Relaxed structures: Pnnm CuSe2(010) on Pmc21 AlGaN2(100) [wurtzite (11-20)]

3 cells of CuSe2(010) on 2 of AlGaN2(100), with [100] along [001]; the film is strained by +1.6% and −3.0% in the plane and +1.3% along its normal. The learned potential PET-MAD placed the film on the substrate, for up to three pairs of terminations. DFT then relaxed up to 6 Å on each side of the interface, with the rest of the substrate held and the rest of the film rigid, and the same atoms of each slab alone.

The interface (24 Al, 12 Cu, 24 Ga, 48 N and 24 Se atoms), relaxed in r2SCAN+rVV10:
132
Lattice="5.0877 0 0 0 10.8702 0 0 0 44.8" pbc="T T F"
N 0.616 0.947 7.255
N 3.158 4.485 7.255
N 0.616 6.382 7.255
N 3.158 9.92 7.255
Ga 2.424 0.736 7.435
Ga 4.968 4.695 7.435
Ga 2.424 6.171 7.435
Ga 4.968 10.13 7.435
Al 0.004 1.836 8.763
N 3.204 1.845 8.788
N 0.656 3.588 8.789
Al 2.545 3.597 8.762
Al 0.004 7.271 8.763
N 3.204 7.28 8.788
N 0.656 9.024 8.789
Al 2.545 9.032 8.762
Ga 2.541 0.906 10.388
N 0.579 0.953 10.365
N 3.122 4.481 10.364
Ga 5.083 4.528 10.389
Ga 2.541 6.341 10.388
N 0.579 6.388 10.365
N 3.122 9.916 10.364
Ga 5.083 9.963 10.389
Al 5.086 1.818 11.94
N 3.194 1.85 11.938
N 0.649 3.585 11.938
Al 2.541 3.617 11.939
N 3.194 7.285 11.938
Al 5.086 7.253 11.94
N 0.649 9.02 11.938
Al 2.541 9.052 11.939
N 0.58 0.944 13.507
Ga 2.542 0.915 13.507
N 3.124 4.491 13.507
Ga 5.086 4.52 13.507
N 0.58 6.379 13.507
Ga 2.542 6.35 13.507
N 3.124 9.926 13.507
Ga 5.086 9.955 13.507
Al 0 1.816 15.078
N 3.199 1.854 15.078
N 0.655 3.581 15.078
Al 2.544 3.619 15.078
Al 0 7.251 15.078
N 3.199 7.289 15.078
N 0.655 9.017 15.078
Al 2.544 9.054 15.078
N 0.58 0.944 16.649
Ga 2.542 0.915 16.649
N 3.124 4.491 16.649
Ga 5.086 4.52 16.649
N 0.58 6.379 16.649
Ga 2.542 6.35 16.649
N 3.124 9.926 16.649
Ga 5.086 9.955 16.649
Al 0 1.816 18.22
N 3.199 1.854 18.22
N 0.655 3.581 18.22
Al 2.544 3.619 18.22
Al 0 7.251 18.22
N 3.199 7.289 18.22
N 0.655 9.017 18.22
Al 2.544 9.054 18.22
N 0.583 0.937 19.794
Ga 2.544 0.913 19.796
Ga -0.001 4.523 19.778
N 3.133 4.499 19.772
N 0.585 6.381 19.784
Ga 2.542 6.354 19.785
N 3.124 9.928 19.797
Ga 5.084 9.957 19.795
N 0.66 3.579 21.328
Al 2.551 3.609 21.321
N 3.195 7.296 21.337
Al 5.08 7.267 21.339
Al 0.003 1.811 21.366
N 3.196 1.833 21.372
N 0.646 9.037 21.391
Al 2.542 9.057 21.373
N 3.159 4.522 22.867
Ga 0.017 4.554 22.903
N 0.603 6.399 22.893
Ga 2.551 6.356 22.933
N 0.589 0.927 22.975
Ga 2.554 0.909 23.005
N 3.109 9.917 22.976
Ga 5.069 9.965 22.968
Al 2.479 3.508 24.253
Al 5.039 2.006 24.38
N 0.714 3.646 24.392
Al 5.022 7.231 24.401
N 3.211 7.255 24.445
N 3.239 1.903 24.483
Al 2.574 8.951 24.52
N 0.655 8.991 24.594
Se 4.478 9.597 26.096
Se 0.093 6.031 26.645
Se 5.079 2.097 26.921
Cu 3.786 4.101 27.565
Cu 3.766 7.757 27.551
Cu 3.612 0.481 27.852
Se 2.167 5.931 27.896
Se 2.216 9.499 28.048
Se 2.051 2.329 28.104
Se 4.728 4.121 29.845
Se 4.846 7.747 29.829
Se 4.877 0.421 29.933
Cu 1.306 5.921 30.447
Cu 1.467 9.511 30.532
Cu 1.319 2.287 30.561
Se 2.84 4.142 31.227
Se 2.965 7.668 31.241
Se 2.983 0.469 31.323
Se 0.398 2.284 32.983
Se 0.398 5.907 32.983
Se 0.398 9.53 32.983
Cu 3.896 0.476 33.715
Cu 3.896 4.099 33.715
Cu 3.896 7.722 33.715
Se 2.289 2.286 34.361
Se 2.289 5.909 34.361
Se 2.289 9.533 34.361
Se 4.764 0.474 36.283
Se 4.764 4.098 36.283
Se 4.764 7.721 36.283
Cu 1.383 2.287 36.654
Cu 1.383 5.91 36.654
Cu 1.383 9.534 36.654
Se 2.797 0.476 37.589
Se 2.797 4.099 37.589
Se 2.797 7.723 37.589

The strained slab of Pnnm CuSe2(010) alone (12 Cu and 24 Se atoms), relaxed in r2SCAN+rVV10:
36
Lattice="5.0877 0 0 0 10.8702 0 0 0 24" pbc="T T F"
Se 0.245 2.28 6.509
Se 0.245 5.903 6.509
Se 0.245 9.527 6.509
Cu 3.924 0.468 7.43
Cu 3.925 4.092 7.43
Cu 3.925 7.715 7.431
Se 2.255 2.28 7.78
Se 2.255 5.904 7.781
Se 2.255 9.527 7.781
Se 4.845 0.468 9.734
Se 4.845 4.091 9.734
Se 4.845 7.715 9.734
Cu 1.349 2.28 10.425
Cu 1.35 5.903 10.422
Cu 1.35 9.526 10.421
Se 2.931 0.468 11.1
Se 2.932 4.091 11.1
Se 2.931 7.715 11.1
Se 0.391 2.278 12.862
Se 0.391 5.901 12.862
Se 0.391 9.525 12.862
Cu 3.889 0.47 13.594
Cu 3.889 4.093 13.594
Cu 3.889 7.716 13.594
Se 2.282 2.28 14.24
Se 2.282 5.904 14.24
Se 2.282 9.527 14.24
Se 4.756 0.468 16.162
Se 4.756 4.092 16.162
Se 4.756 7.715 16.162
Cu 1.376 2.281 16.534
Cu 1.376 5.904 16.534
Cu 1.376 9.528 16.534
Se 2.79 0.47 17.468
Se 2.79 4.093 17.468
Se 2.79 7.717 17.468

The interface (24 Al, 12 Cu, 24 Ga, 48 N and 24 Se atoms), relaxed in r2SCAN+rVV10:
132
Lattice="5.0877 0 0 0 10.8702 0 0 0 44.8" pbc="T T F"
N 3.234 1.844 7.222
N 0.689 3.591 7.222
N 3.234 7.279 7.222
N 0.689 9.027 7.222
Al 4.994 1.993 7.433
Al 2.449 3.441 7.437
Al 4.994 7.428 7.433
Al 2.449 8.876 7.437
Ga 2.554 0.9 8.738
Ga 0.01 4.534 8.739
Ga 2.554 6.335 8.738
Ga 0.01 9.969 8.739
N 0.597 0.937 8.79
N 3.14 4.497 8.791
N 0.597 6.372 8.79
N 3.14 9.932 8.791
Al 0.003 1.819 10.38
N 3.195 1.842 10.356
N 0.65 3.593 10.356
Al 2.546 3.615 10.381
Al 0.003 7.254 10.38
N 3.195 7.277 10.356
N 0.65 9.028 10.356
Al 2.546 9.05 10.381
N 0.588 0.94 11.933
Ga 2.547 0.913 11.93
Ga 0.003 4.521 11.93
N 3.132 4.494 11.934
Ga 2.547 6.348 11.93
N 0.588 6.375 11.933
N 3.132 9.929 11.934
Ga 0.003 9.956 11.93
Al 0 1.816 13.499
N 3.199 1.854 13.499
N 0.655 3.581 13.499
Al 2.544 3.619 13.499
Al 0 7.251 13.499
N 3.199 7.289 13.499
N 0.655 9.017 13.499
Al 2.544 9.054 13.499
N 0.58 0.944 15.069
Ga 2.542 0.915 15.069
N 3.124 4.491 15.069
Ga 5.086 4.52 15.069
N 0.58 6.379 15.069
Ga 2.542 6.35 15.069
N 3.124 9.926 15.069
Ga 5.086 9.955 15.069
Al 0 1.816 16.64
N 3.199 1.854 16.64
N 0.655 3.581 16.64
Al 2.544 3.619 16.64
Al 0 7.251 16.64
N 3.199 7.289 16.64
N 0.655 9.017 16.64
Al 2.544 9.054 16.64
N 0.58 0.944 18.211
Ga 2.542 0.915 18.211
N 3.124 4.491 18.211
Ga 5.086 4.52 18.211
N 0.58 6.379 18.211
Ga 2.542 6.35 18.211
N 3.124 9.926 18.211
Ga 5.086 9.955 18.211
N 3.194 1.846 19.778
Al 5.083 1.813 19.774
N 0.653 3.58 19.77
Al 2.541 3.615 19.767
Al 0 7.256 19.787
N 3.195 7.288 19.79
N 0.649 9.025 19.793
Al 2.542 9.053 19.792
N 0.579 0.93 21.321
Ga 2.527 0.893 21.329
N 3.131 4.5 21.312
Ga 5.087 4.535 21.319
N 0.579 6.396 21.359
Ga 2.54 6.355 21.362
N 3.12 9.909 21.386
Ga 5.084 9.952 21.376
Al 0.009 1.808 22.911
N 3.217 1.833 22.88
N 0.682 3.555 22.871
Al 2.56 3.588 22.877
Al 0.007 7.257 22.983
N 3.202 7.299 22.978
N 0.638 9.028 22.977
Al 2.527 9.042 22.965
Ga 5.01 4.623 24.262
N 0.607 0.948 24.403
Ga 2.475 0.963 24.398
N 3.196 4.439 24.356
Ga 2.483 6.166 24.377
N 0.63 6.316 24.45
Ga 0.033 10.043 24.549
N 3.143 9.98 24.561
Se 1.938 9.396 26.096
Se 2.649 2.082 26.696
Se 2.549 6.009 26.952
Cu 1.247 0.344 27.6
Cu 1.253 4.011 27.588
Se 4.726 2.176 27.927
Cu 1.078 7.634 27.869
Se 4.608 5.781 28.123
Se 4.766 9.484 28.095
Se 2.316 0.365 29.866
Se 2.198 3.994 29.872
Se 2.342 7.692 29.956
Cu 3.863 2.193 30.48
Cu 3.874 5.827 30.591
Cu 4.031 9.469 30.56
Se 0.434 0.447 31.278
Se 0.31 3.973 31.255
Se 0.455 7.639 31.351
Se 2.956 2.205 33.009
Se 2.956 5.828 33.009
Se 2.956 9.451 33.009
Cu 1.366 0.397 33.741
Cu 1.366 4.02 33.741
Cu 1.366 7.643 33.741
Se 4.848 2.207 34.387
Se 4.848 5.83 34.387
Se 4.848 9.454 34.387
Se 2.234 0.395 36.309
Se 2.234 4.019 36.309
Se 2.234 7.642 36.309
Cu 3.941 2.208 36.681
Cu 3.941 5.831 36.681
Cu 3.941 9.455 36.681
Se 0.268 0.397 37.615
Se 0.268 4.02 37.615
Se 0.268 7.643 37.615
